Relaxed structures from a DFT study of interstitial H in amorphous In-Zn oxide (In:Zn = 2:1)

They can include metastable forms and reference structures, such as a clean host or a free molecule. Learned potentials proposed many of the starting structures, and made any amorphous part.

A periodic cell (HIn48O96Zn24, charge +1), relaxed in HSE06:
169
Lattice="13.0295 0 0 0 13.0295 0 0 0 13.0295" pbc="T T T"
In 9.112 6.293 0.147
O 0.391 11.723 0.104
O 0.184 2.236 0.257
O 11.023 5.343 0.345
O 9.45 2.646 0.392
O 7.02 6.245 0.459
O 0.418 6.754 0.599
Zn 1.786 5.307 0.727
In 7.688 1.605 0.81
In 2.16 2.216 0.809
O 3.264 6.661 0.831
O 10.217 7.985 0.865
O 8.127 9.731 0.943
In 12.28 10.279 0.985
O 4.268 1.904 1.073
O 5.376 10.223 1.12
Zn 2.087 11.82 1.056
In 6.502 8.281 1.203
In 12.422 0.519 1.261
Zn 4.795 13.023 1.345
In 1.785 8.269 1.45
In 7.012 4.511 1.621
O 6.851 12.707 1.608
In 10.751 3.694 1.676
In 11.762 6.801 1.833
O 1.544 0.516 1.935
O 2.311 3.972 1.993
O 11.439 11.822 2.024
O 8.971 5.026 2.181
O 12.792 8.799 2.29
O 2.328 10.241 2.293
O 11.512 1.966 2.549
O 6.799 2.501 2.498
Zn 9.319 9.008 2.498
Zn 4.774 2.834 2.694
In 3.937 6.353 2.76
O 5.373 4.786 2.861
O 7.876 7.75 2.888
O 11.835 4.991 2.968
O 5.134 8.085 2.988
In 4.419 10.283 2.971
O 4.246 12.398 3.068
O 2.125 7.291 3.319
O 8.97 0.454 3.438
O 10.56 7.647 3.462
In 7.559 11.878 3.476
Zn 2.682 0.422 3.581
Zn 10.449 11.983 3.613
Zn 2.336 3.818 3.916
In 9.084 6.173 3.935
O 9.2 10.49 3.908
O 3.432 2.227 3.989
O 6.236 10.428 4.195
Zn 1.763 10.683 4.164
In 10.549 1.74 4.354
In 7.426 1.849 4.392
In 12.172 8.584 4.387
In 6.677 8.355 4.456
O 8.988 3.122 4.634
O 3.603 5.442 4.675
O 1.559 12.49 4.839
In 12.194 4.746 4.989
O 7.184 6.274 5.046
O 3.638 10.309 4.973
In 5.577 4.972 5.109
O 11.303 12.962 5.065
In 1.822 6.505 5.231
O 6.862 13.015 5.172
O 12.782 6.77 5.29
O 0.65 9.612 5.28
O 5.939 2.977 5.411
O 1.279 4.372 5.459
Zn 5.175 11.743 5.532
O 10.228 5.655 5.645
Zn 0.05 0.335 5.663
Zn 4.314 1.905 5.675
O 11.489 2.999 5.774
Zn 9.278 9.832 5.891
O 11.047 9.074 6.124
O 4.12 0.134 6.325
O 7.71 8.584 6.262
In 9.584 3.761 6.556
In 3.197 9.206 6.607
Zn 2.393 12.45 6.666
O 1.139 1.532 6.776
In 11.277 7.033 7.023
Zn 10.65 12.609 7.001
O 9.368 1.09 7.118
O 2.363 7.34 7.054
O 7.765 4.43 7.217
O 5.441 5.543 7.223
In 12.898 10.113 7.216
O 9.135 11.3 7.194
In 7.58 12.878 7.221
In 1.968 3.454 7.319
In 7.506 6.481 7.274
O 4.906 8.391 7.378
Zn 6.492 9.521 7.445
O 5.914 11.37 7.438
O 12.548 12.193 7.396
O 3.941 2.772 7.47
O 1.995 10.613 7.455
In 6.025 3.467 7.798
O 12.605 5.447 7.783
O 6.394 1.412 7.973
O 9.416 7.026 8.085
O 12.672 8.233 8.12
Zn 4.382 0.859 8.2
In 4.086 6.661 8.344
O 10.135 3.826 8.533
Zn 0.983 6.632 8.499
In 0.587 0.765 8.651
O 2.599 5.165 8.693
Zn 9.953 1.84 8.787
H 9.907 8.554 8.843
O 2.561 12.994 8.785
In 12.123 3.836 8.964
O 1.125 3.022 9.248
O 11.866 1.691 9.313
O 7.202 9.642 9.252
Zn 2.1 10.964 9.35
In 9.04 10.889 9.359
O 7.647 12.485 9.405
O 10.247 9.206 9.489
In 5.716 11.418 9.614
O 6.965 6.473 9.681
O 0.316 10.393 9.847
O 6.211 3.294 9.896
O 10.673 12.136 9.911
In 9.256 6.445 10.037
O 5.002 0.377 10.104
In 6.921 1.352 10.151
In 12.221 8.606 10.195
O 3.933 7.468 10.262
O 0.762 7.166 10.434
O 3.676 10.926 10.379
O 9.01 1.889 10.473
In 2.602 4.043 10.51
In 6.586 8.338 10.723
O 0.847 0.292 10.781
O 11.142 6.866 10.82
In 3.082 0.153 10.989
Zn 2.276 8.078 11.048
O 11.681 3.829 11.068
In 6.62 4.834 11.163
In 12.405 11.752 11.16
In 9.536 0.077 11.401
In 12.598 1.931 11.37
O 8.721 5.004 11.455
O 6.07 10.542 11.482
Zn 9.753 3.357 11.576
O 4.464 4.772 11.571
O 8.495 7.809 11.567
O 3.045 2.236 11.675
O 8.873 11.108 11.695
In 12.556 5.713 11.831
O 1.345 4.693 11.976
O 11.633 9.824 12.066
O 7.502 0.415 12.151
Zn 4.253 6.608 12.158
O 11.376 0.394 12.31
O 5.41 8.134 12.411
In 9.616 9.325 12.372
In 4.184 10.159 12.361
Zn 4.732 2.951 12.474
O 2.381 9.132 12.621
O 6.602 3.359 12.879
O 3.604 12.256 12.894
In 7.168 11.38 13.009

A periodic cell (HIn48O96Zn24, charge +1), relaxed in r2SCAN:
169
Lattice="13.0295 0 0 0 13.0295 0 0 0 13.0295" pbc="T T T"
In 8.991 6.289 0.143
O 0.407 11.801 0.178
O 0.179 2.286 0.29
O 9.439 2.672 0.338
O 10.965 5.33 0.314
O 6.801 6.236 0.501
O 0.412 6.71 0.59
In 7.685 1.616 0.776
In 2.185 2.232 0.783
Zn 1.759 5.271 0.751
O 10.168 7.975 0.797
O 3.242 6.6 0.93
O 4.294 1.938 1.048
O 8.126 9.763 1.008
O 5.388 10.282 1.141
In 12.304 10.31 1.05
Zn 2.118 11.887 1.097
In 6.495 8.335 1.242
Zn 4.836 0.039 1.343
In 12.43 0.561 1.322
In 1.786 8.242 1.413
In 6.954 4.484 1.633
O 6.86 12.735 1.619
In 10.716 3.69 1.662
In 11.703 6.79 1.764
O 1.55 0.565 1.966
O 2.311 3.962 2.017
O 8.918 5.069 2.133
O 11.505 11.842 2.134
O 2.304 10.253 2.241
O 12.797 8.751 2.258
O 6.778 2.486 2.493
Zn 9.278 8.999 2.487
O 11.492 1.98 2.583
Zn 4.744 2.817 2.711
O 5.328 4.761 2.909
O 11.844 4.986 2.919
In 3.904 6.362 2.868
O 7.803 7.778 2.954
O 5.064 8.122 3.017
In 4.409 10.316 2.975
O 4.221 12.444 3.039
O 2.069 7.304 3.354
O 10.522 7.636 3.408
O 8.989 0.407 3.464
In 7.571 11.824 3.465
Zn 2.663 0.429 3.608
Zn 10.47 11.928 3.695
Zn 2.297 3.812 3.927
In 9.019 6.196 3.933
O 9.215 10.462 3.93
O 3.398 2.227 4.002
Zn 1.711 10.737 4.067
O 6.21 10.422 4.229
In 12.19 8.509 4.303
In 10.52 1.682 4.382
In 7.412 1.802 4.389
O 8.972 3.11 4.593
In 6.546 8.315 4.585
O 3.566 5.42 4.757
O 1.473 12.501 4.829
In 12.151 4.714 4.939
O 3.57 10.469 4.922
In 5.572 4.917 5.121
O 7.168 6.234 5.081
O 11.326 12.912 5.145
O 0.778 9.477 5.168
O 6.876 12.963 5.189
In 1.769 6.489 5.26
O 12.732 6.745 5.321
O 5.907 2.905 5.416
O 1.233 4.354 5.457
Zn 5.197 11.743 5.542
O 10.223 5.627 5.599
Zn 0.025 0.455 5.672
Zn 4.263 1.876 5.68
O 11.504 2.947 5.765
Zn 9.291 9.786 5.876
O 11.109 9.097 6.031
O 4.088 0.103 6.319
O 7.794 8.559 6.267
In 3.172 9.186 6.418
In 9.577 3.751 6.521
Zn 2.36 12.407 6.621
O 1.14 1.542 6.78
O 5.018 8.286 6.778
In 12.897 10.036 6.981
O 9.402 1.007 7.108
In 11.268 7.02 7.051
O 2.334 7.378 7.07
Zn 10.694 12.537 7.096
O 7.742 4.331 7.203
O 5.438 5.453 7.218
O 9.195 11.203 7.247
In 7.624 12.799 7.238
In 1.965 3.502 7.321
In 7.528 6.404 7.309
Zn 6.497 9.471 7.395
O 1.982 10.553 7.406
O 5.905 11.327 7.436
O 3.91 2.723 7.485
O 12.567 12.071 7.527
In 5.998 3.388 7.778
O 12.673 5.489 7.82
O 6.402 1.333 7.971
O 9.441 6.869 8.026
Zn 4.382 0.798 8.188
In 4.132 6.708 8.177
O 12.608 8.318 8.158
O 10.166 3.751 8.474
Zn 1.002 6.705 8.554
In 0.625 0.814 8.689
O 2.647 5.224 8.699
Zn 9.965 1.814 8.756
O 2.551 12.958 8.756
In 12.123 3.864 8.967
H 12.824 11.134 9.086
O 1.142 3.041 9.249
O 7.124 9.591 9.226
Zn 2.211 10.963 9.244
O 11.869 1.67 9.335
In 9.075 10.727 9.383
O 7.716 12.419 9.43
O 6.965 6.512 9.57
In 5.749 11.382 9.622
O 0.269 10.615 9.787
O 6.118 3.245 9.893
O 4.206 7.835 9.916
O 10.713 12.062 9.926
O 10.079 9.04 10.046
O 4.995 0.337 10.082
In 6.913 1.32 10.14
In 9.257 6.895 10.059
In 12.194 8.613 10.245
O 9.001 1.922 10.441
O 0.923 7.359 10.412
O 3.635 10.947 10.427
In 2.655 4.078 10.495
In 6.323 8.303 10.667
O 0.863 0.325 10.832
O 11.245 6.795 10.775
In 3.085 0.145 10.999
In 6.684 4.845 11.017
Zn 2.592 8.055 10.96
O 11.662 3.827 11.065
In 9.502 0.084 11.337
In 12.366 11.837 11.333
In 12.579 1.961 11.401
O 8.735 5.125 11.373
Zn 9.716 3.444 11.519
O 4.52 4.838 11.549
O 6.046 10.515 11.501
O 3.097 2.264 11.648
O 8.234 7.828 11.722
O 8.889 11.162 11.788
In 12.556 5.665 11.861
O 1.367 4.681 11.97
O 7.438 0.429 12.116
O 11.744 9.852 12.123
In 9.632 9.313 12.266
O 11.326 0.441 12.354
Zn 4.796 2.941 12.408
In 4.15 10.188 12.418
O 5.266 8.161 12.48
Zn 4.574 6.408 12.602
O 2.381 9.083 12.577
O 6.633 3.372 12.831
O 3.615 12.299 12.92
In 7.167 11.381 13.023

A periodic cell (HIn48O96Zn24, charge +1), relaxed in HSE06:
169
Lattice="13.0295 0 0 0 13.0295 0 0 0 13.0295" pbc="T T T"
In 7.173 11.377 0
In 8.987 6.3 0.13
O 0.402 11.792 0.169
O 0.21 2.251 0.259
O 10.943 5.33 0.318
O 9.416 2.683 0.352
O 6.851 6.256 0.532
O 0.397 6.706 0.598
In 7.667 1.629 0.767
In 2.188 2.209 0.799
Zn 1.748 5.267 0.75
O 10.16 7.975 0.783
O 3.241 6.589 0.943
O 4.289 1.933 1.046
O 8.111 9.747 0.993
In 12.305 10.315 1.043
Zn 2.11 11.872 1.101
In 6.498 8.335 1.237
O 5.374 10.264 1.15
Zn 4.829 0.025 1.342
In 12.429 0.565 1.311
In 1.78 8.234 1.425
In 6.96 4.495 1.636
O 6.864 12.726 1.613
In 10.678 3.706 1.676
In 11.689 6.794 1.752
O 1.54 0.554 1.969
O 2.281 3.94 2.007
O 11.511 11.848 2.112
O 8.912 5.06 2.162
O 12.79 8.759 2.247
O 2.311 10.237 2.252
O 6.787 2.486 2.491
Zn 9.276 9.008 2.476
O 11.473 1.988 2.55
Zn 4.754 2.819 2.705
O 5.335 4.768 2.901
O 11.829 4.995 2.91
In 3.924 6.377 2.869
O 7.821 7.782 2.955
O 5.09 8.116 3.028
In 4.411 10.309 2.982
O 4.204 12.423 3.03
O 2.084 7.297 3.354
O 10.529 7.634 3.391
O 8.986 0.411 3.465
In 7.57 11.84 3.47
Zn 2.662 0.427 3.608
Zn 10.463 11.948 3.667
Zn 2.313 3.81 3.923
In 9.024 6.21 3.931
O 9.208 10.477 3.918
O 3.41 2.223 4.001
Zn 1.733 10.714 4.089
O 6.216 10.43 4.219
In 12.184 8.489 4.299
In 10.533 1.692 4.36
In 7.417 1.803 4.385
O 8.977 3.08 4.612
In 6.588 8.333 4.557
O 3.583 5.427 4.741
O 1.495 12.488 4.842
In 12.159 4.73 4.919
O 3.588 10.411 4.939
In 5.578 4.924 5.122
O 7.165 6.244 5.079
O 11.323 12.932 5.124
O 0.727 9.495 5.156
O 6.889 12.972 5.193
In 1.782 6.484 5.253
O 12.748 6.738 5.316
O 5.919 2.917 5.401
O 1.249 4.36 5.463
O 10.224 5.641 5.586
Zn 5.212 11.734 5.555
Zn 0.035 0.415 5.682
Zn 4.286 1.871 5.676
O 11.503 2.976 5.721
Zn 9.287 9.782 5.875
O 11.094 9.066 6.017
O 4.099 0.097 6.319
O 7.768 8.568 6.263
In 9.59 3.768 6.505
In 3.197 9.183 6.476
Zn 2.375 12.393 6.631
O 1.124 1.545 6.792
O 4.996 8.288 6.911
In 12.887 10.028 6.969
O 9.396 0.978 7.132
In 11.256 7.023 7.05
O 2.34 7.366 7.055
Zn 10.683 12.523 7.066
O 7.752 4.33 7.188
O 5.443 5.448 7.22
In 7.624 12.797 7.249
In 1.98 3.49 7.316
In 7.523 6.389 7.311
O 9.185 11.189 7.258
Zn 6.5 9.47 7.427
O 1.98 10.539 7.412
O 3.923 2.727 7.471
O 5.918 11.333 7.455
O 12.557 12.05 7.502
In 6.017 3.384 7.772
O 12.639 5.512 7.851
O 6.409 1.335 7.974
O 9.429 6.862 8.028
O 12.574 8.337 8.148
Zn 4.391 0.802 8.185
In 4.131 6.687 8.203
O 10.191 3.726 8.439
Zn 0.989 6.724 8.537
In 0.637 0.834 8.694
O 2.655 5.207 8.7
Zn 9.977 1.805 8.761
O 2.548 12.965 8.758
In 12.124 3.867 8.972
H 12.809 11.142 9.08
O 1.14 3.057 9.23
O 11.888 1.672 9.343
O 7.117 9.601 9.261
Zn 2.189 10.985 9.253
In 9.076 10.736 9.387
O 7.71 12.415 9.439
O 6.967 6.507 9.573
In 5.753 11.386 9.64
O 0.248 10.63 9.782
O 6.16 3.242 9.88
O 4.208 7.777 9.96
O 10.078 9.052 10.043
O 10.701 12.061 9.95
O 4.996 0.336 10.082
In 6.922 1.313 10.136
In 9.263 6.899 10.056
In 12.182 8.62 10.234
O 9.006 1.907 10.446
O 0.919 7.421 10.372
O 3.633 10.942 10.424
In 2.635 4.08 10.496
In 6.325 8.287 10.666
O 0.866 0.32 10.823
O 11.244 6.808 10.788
In 3.091 0.15 11.001
In 6.685 4.841 11.004
Zn 2.578 8.076 10.963
O 11.665 3.819 11.064
In 12.361 11.839 11.334
In 9.5 0.081 11.351
In 12.57 1.946 11.395
O 8.727 5.129 11.37
Zn 9.703 3.441 11.529
O 4.53 4.843 11.536
O 6.036 10.538 11.52
O 3.09 2.273 11.64
O 8.248 7.829 11.699
O 8.895 11.169 11.817
O 1.36 4.737 11.944
In 12.525 5.657 11.875
O 7.444 0.44 12.121
O 11.734 9.862 12.126
O 11.326 0.442 12.35
In 9.631 9.313 12.253
Zn 4.781 2.963 12.416
In 4.157 10.193 12.422
O 5.293 8.153 12.478
Zn 4.533 6.428 12.575
O 2.413 9.069 12.606
O 6.622 3.392 12.846
O 3.6 12.296 12.912

A periodic cell (HIn48O96Zn24, charge +1), relaxed in r2SCAN:
169
Lattice="13.0295 0 0 0 13.0295 0 0 0 13.0295" pbc="T T T"
In 9.03 6.284 0.113
O 0.419 11.828 0.096
O 9.447 2.661 0.33
O 11.012 5.313 0.29
O 0.252 2.317 0.419
O 6.851 6.217 0.439
O 0.415 6.716 0.589
In 7.691 1.617 0.794
Zn 1.722 5.24 0.757
O 10.188 7.96 0.779
In 2.238 2.2 0.946
O 3.211 6.582 0.897
O 8.151 9.768 0.96
In 12.336 10.334 1.006
O 4.33 1.92 1.082
O 5.398 10.283 1.126
Zn 2.1 11.857 1.08
In 6.519 8.325 1.193
In 12.419 0.556 1.28
Zn 4.84 13.024 1.348
In 1.783 8.244 1.429
In 6.968 4.498 1.62
O 6.869 12.733 1.589
In 10.726 3.695 1.658
In 11.717 6.81 1.784
O 1.553 0.501 2.014
O 2.336 3.998 2.061
O 8.942 5.076 2.107
O 11.474 11.855 2.066
O 12.805 8.794 2.274
O 2.314 10.249 2.259
O 6.811 2.5 2.505
Zn 9.311 9.027 2.456
O 11.486 1.981 2.574
Zn 4.806 2.799 2.759
In 3.911 6.34 2.831
O 5.352 4.765 2.904
O 11.818 5.002 2.943
O 7.846 7.777 2.888
O 5.096 8.096 2.973
In 4.42 10.28 2.964
O 4.278 12.414 3.071
O 8.98 0.441 3.446
O 2.108 7.331 3.357
O 10.547 7.69 3.42
In 7.574 11.846 3.446
Zn 2.708 0.377 3.634
Zn 10.471 11.967 3.654
In 9.046 6.217 3.896
O 9.226 10.486 3.908
O 3.398 2.207 3.984
Zn 2.332 3.818 3.976
Zn 1.736 10.649 4.115
O 6.232 10.416 4.189
In 10.519 1.72 4.383
In 7.429 1.821 4.419
In 12.194 8.593 4.359
In 6.609 8.332 4.506
O 8.979 3.161 4.561
O 3.577 5.426 4.741
O 3.614 10.377 4.942
O 1.563 12.433 4.853
In 12.171 4.752 4.969
In 5.587 4.928 5.127
O 7.165 6.27 5.053
O 11.329 12.956 5.094
O 6.856 12.967 5.158
In 1.782 6.509 5.257
O 12.745 6.782 5.297
O 0.753 9.522 5.302
O 5.871 2.901 5.386
O 1.236 4.374 5.474
Zn 5.189 11.739 5.497
Zn 0.086 0.325 5.641
O 10.229 5.678 5.574
Zn 4.221 1.888 5.697
O 11.466 2.993 5.821
Zn 9.298 9.821 5.876
O 11.1 9.129 6.101
O 7.777 8.597 6.233
O 4.106 0.103 6.317
In 9.528 3.86 6.487
In 3.193 9.159 6.5
Zn 2.437 12.306 6.649
O 1.182 1.566 6.717
O 9.303 1.044 6.981
In 11.234 7.081 7.026
O 5 8.262 6.975
O 7.661 4.37 7.101
O 2.33 7.335 7.104
Zn 10.678 12.598 7.058
O 5.385 5.448 7.228
In 12.927 10.096 7.224
O 9.201 11.247 7.236
In 7.58 12.792 7.209
H 11.797 2.055 7.319
In 7.461 6.448 7.306
In 1.916 3.476 7.36
Zn 6.497 9.479 7.393
O 5.892 11.326 7.41
O 12.609 12.18 7.369
O 3.884 2.72 7.514
O 2.049 10.541 7.489
O 12.634 5.472 7.741
In 5.967 3.401 7.799
O 6.392 1.354 7.971
O 9.393 6.884 7.992
Zn 4.384 0.795 8.192
In 4.092 6.665 8.249
O 12.623 8.245 8.169
O 11.781 1.779 8.275
O 10.028 3.863 8.489
Zn 0.953 6.679 8.54
In 0.627 0.739 8.584
Zn 9.729 1.918 8.627
O 2.578 5.144 8.72
O 2.576 12.95 8.786
In 12.015 3.939 8.934
O 7.128 9.598 9.224
O 0.982 2.983 9.353
In 9.099 10.787 9.382
Zn 2.107 10.885 9.383
O 7.69 12.426 9.396
O 6.937 6.508 9.58
In 5.747 11.377 9.604
O 0.285 10.45 9.805
O 10.713 12.207 9.842
O 6.163 3.26 9.905
In 9.245 6.914 10.026
O 4.141 7.716 10.035
O 10.087 9.074 10.018
O 5.017 0.34 10.095
In 6.924 1.314 10.145
In 12.22 8.638 10.25
O 9.029 1.927 10.394
O 3.661 10.941 10.42
In 2.62 4.043 10.525
O 0.881 7.209 10.46
O 0.78 0.397 10.697
O 11.23 6.787 10.723
In 6.33 8.308 10.661
In 3.104 0.135 10.973
O 11.652 3.704 11.001
Zn 2.497 8.025 11.008
In 6.686 4.853 11.07
In 12.396 11.806 11.165
In 9.59 0.15 11.374
O 8.758 5.119 11.356
In 12.891 2.119 11.482
Zn 9.715 3.425 11.523
O 6.067 10.519 11.494
O 4.471 4.804 11.556
O 3.061 2.229 11.669
O 8.247 7.838 11.698
In 12.563 5.705 11.828
O 8.948 11.21 11.757
O 1.269 4.55 11.999
O 7.503 0.455 12.108
O 11.713 9.873 12.121
In 9.636 9.325 12.247
O 11.457 0.545 12.251
Zn 4.771 2.93 12.428
In 4.163 10.187 12.406
Zn 4.47 6.45 12.492
O 5.273 8.156 12.475
O 2.377 9.093 12.594
O 6.618 3.363 12.835
O 3.603 12.3 12.913
In 7.207 11.401 12.984

A periodic cell (HIn48O96Zn24, charge +1), relaxed in HSE06:
169
Lattice="13.0295 0 0 0 13.0295 0 0 0 13.0295" pbc="T T T"
In 9.085 6.281 0.09
O 0.41 11.829 0.118
O 9.434 2.688 0.334
O 11.023 5.296 0.291
O 0.239 2.297 0.425
O 6.983 6.24 0.46
O 0.415 6.725 0.574
Zn 1.746 5.259 0.724
In 7.679 1.643 0.772
O 3.228 6.612 0.819
O 10.211 7.956 0.774
In 2.229 2.197 0.916
O 8.143 9.731 0.94
In 12.342 10.333 1.022
O 4.321 1.911 1.066
O 5.392 10.255 1.121
Zn 2.107 11.831 1.076
In 6.526 8.29 1.169
In 12.431 0.543 1.324
Zn 4.838 13.01 1.345
In 1.787 8.24 1.437
In 7.003 4.519 1.616
O 6.881 12.729 1.587
In 10.721 3.694 1.672
In 11.733 6.799 1.772
O 1.57 0.505 1.99
O 2.348 3.991 2.023
O 11.513 11.842 2.107
O 8.97 5.04 2.153
O 12.816 8.79 2.268
O 2.338 10.229 2.275
Zn 9.322 9.018 2.436
O 6.829 2.503 2.496
O 11.466 1.976 2.579
Zn 4.817 2.812 2.726
In 3.937 6.331 2.748
O 5.375 4.773 2.872
O 11.844 4.996 2.936
O 7.88 7.76 2.879
O 5.132 8.074 2.953
In 4.43 10.258 2.961
O 4.271 12.382 3.062
O 2.139 7.289 3.32
O 10.566 7.667 3.398
O 8.978 0.438 3.475
In 7.564 11.865 3.457
Zn 2.717 0.384 3.611
Zn 10.45 11.974 3.653
Zn 2.364 3.819 3.95
In 9.06 6.216 3.891
O 9.201 10.486 3.898
O 3.432 2.206 3.982
Zn 1.782 10.616 4.142
O 6.238 10.417 4.174
In 12.19 8.555 4.35
In 10.526 1.729 4.396
In 7.434 1.826 4.408
In 6.663 8.347 4.442
O 8.985 3.134 4.608
O 3.599 5.432 4.682
O 1.581 12.417 4.82
In 12.193 4.764 4.957
O 7.157 6.284 5.043
O 3.653 10.274 4.972
In 5.584 4.948 5.119
O 11.321 12.967 5.094
In 1.827 6.504 5.236
O 6.847 12.983 5.158
O 12.792 6.768 5.285
O 0.69 9.548 5.276
O 5.901 2.934 5.374
O 1.268 4.358 5.478
Zn 5.19 11.717 5.515
Zn 0.087 0.26 5.631
O 10.242 5.693 5.561
Zn 4.288 1.869 5.681
O 11.479 3.021 5.807
Zn 9.271 9.811 5.877
O 11.059 9.077 6.067
O 7.7 8.6 6.236
O 4.121 0.095 6.336
In 9.533 3.9 6.487
In 3.216 9.183 6.615
Zn 2.408 12.394 6.642
O 1.247 1.458 6.719
O 9.297 1.02 6.995
In 11.206 7.091 7.024
Zn 10.665 12.589 7.04
O 7.666 4.406 7.108
O 2.336 7.332 7.087
O 5.372 5.491 7.232
In 12.923 10.096 7.174
O 9.191 11.235 7.239
In 7.577 12.802 7.213
H 11.79 2.064 7.272
In 1.957 3.424 7.324
In 7.419 6.463 7.312
O 4.914 8.34 7.369
Zn 6.495 9.491 7.448
O 5.916 11.345 7.43
O 12.591 12.152 7.378
O 3.923 2.72 7.493
O 2.023 10.599 7.473
In 5.99 3.423 7.797
O 12.557 5.517 7.766
O 6.409 1.375 7.97
O 9.355 6.894 7.99
O 12.592 8.291 8.148
Zn 4.405 0.805 8.199
O 11.789 1.772 8.219
In 4.058 6.628 8.363
O 10.052 3.847 8.467
Zn 0.926 6.69 8.497
In 0.612 0.751 8.601
Zn 9.743 1.913 8.621
O 2.561 5.107 8.698
In 12.037 3.913 8.901
O 2.573 12.986 8.88
O 0.991 2.984 9.242
O 7.165 9.634 9.263
In 9.114 10.808 9.381
Zn 2.115 10.938 9.377
O 7.705 12.441 9.401
O 6.885 6.542 9.619
In 5.772 11.393 9.625
O 6.241 3.283 9.887
O 0.339 10.419 9.909
O 10.718 12.197 9.885
In 9.251 6.887 10.015
O 10.088 9.1 10.005
O 5.045 0.35 10.097
In 6.947 1.33 10.136
In 12.173 8.654 10.224
O 3.93 7.476 10.26
O 9.056 1.906 10.396
O 0.766 7.202 10.423
O 3.705 10.904 10.392
In 2.576 4.014 10.502
O 0.675 0.426 10.686
In 6.456 8.352 10.719
O 11.178 6.823 10.798
In 3.148 0.149 10.988
O 11.658 3.69 10.967
Zn 2.274 8.117 11.046
In 6.663 4.87 11.094
In 12.394 11.787 11.191
O 8.744 5.124 11.334
In 9.573 0.132 11.388
In 12.744 2.05 11.54
Zn 9.695 3.431 11.509
O 4.45 4.763 11.52
O 6.09 10.545 11.511
O 3.031 2.217 11.668
O 8.313 7.839 11.678
In 12.553 5.718 11.814
O 8.946 11.207 11.789
O 1.265 4.591 11.966
O 7.506 0.469 12.111
O 11.703 9.884 12.149
Zn 4.239 6.578 12.167
In 9.657 9.329 12.247
O 11.406 0.508 12.323
Zn 4.743 2.976 12.449
O 5.328 8.146 12.441
In 4.189 10.167 12.387
O 2.369 9.15 12.632
O 6.608 3.394 12.851
O 3.603 12.28 12.892
In 7.221 11.39 13.011
